Relaxed structures: P63/mmc Ti(10-10) on C2/m Ga2O3(100)

4 cells of Ti(10-10) on 3 of Ga2O3(100), with [1-210] along [001]; the film is strained by −0.9% and −1.7% in the plane and +1.5% along its normal. The learned potential PET-MAD placed the film on the substrate, for up to three pairs of terminations. DFT then relaxed up to 6 Å on each side of the interface, with the rest of the substrate held and the rest of the film rigid, and the same atoms of each slab alone.

The strained slab of P63/mmc Ti(10-10) alone (Ti40), relaxed in r2SCAN+rVV10:
40
Lattice="0 5.807 0 -9.119 0 0 0 0 24" pbc="T T F"
Ti -6.829 2.881 6.499
Ti -2.269 2.881 6.499
Ti -6.829 5.785 6.499
Ti -2.269 5.785 6.499
Ti -9.108 1.429 7.371
Ti -4.548 1.429 7.371
Ti -9.108 4.333 7.371
Ti -4.548 4.333 7.371
Ti -6.829 1.43 8.987
Ti -2.269 1.43 8.987
Ti -6.829 4.333 8.987
Ti -2.269 4.333 8.987
Ti -9.108 2.883 9.896
Ti -4.548 2.883 9.896
Ti -9.108 5.786 9.896
Ti -4.548 5.786 9.896
Ti -6.828 2.879 11.541
Ti -2.268 2.879 11.541
Ti -6.828 5.783 11.541
Ti -2.268 5.783 11.541
Ti -9.106 1.434 12.456
Ti -4.546 1.434 12.456
Ti -9.106 4.338 12.456
Ti -4.546 4.338 12.456
Ti -6.832 1.423 14.1
Ti -2.272 1.423 14.1
Ti -6.832 4.327 14.1
Ti -2.272 4.327 14.1
Ti -9.114 2.884 15.003
Ti -4.554 2.884 15.003
Ti -9.114 5.787 15.003
Ti -4.554 5.787 15.003
Ti -6.83 2.861 16.569
Ti -2.271 2.861 16.569
Ti -6.83 5.765 16.569
Ti -2.271 5.765 16.569
Ti -9.113 1.42 17.441
Ti -4.553 1.42 17.441
Ti -9.113 4.323 17.441
Ti -4.553 4.323 17.441
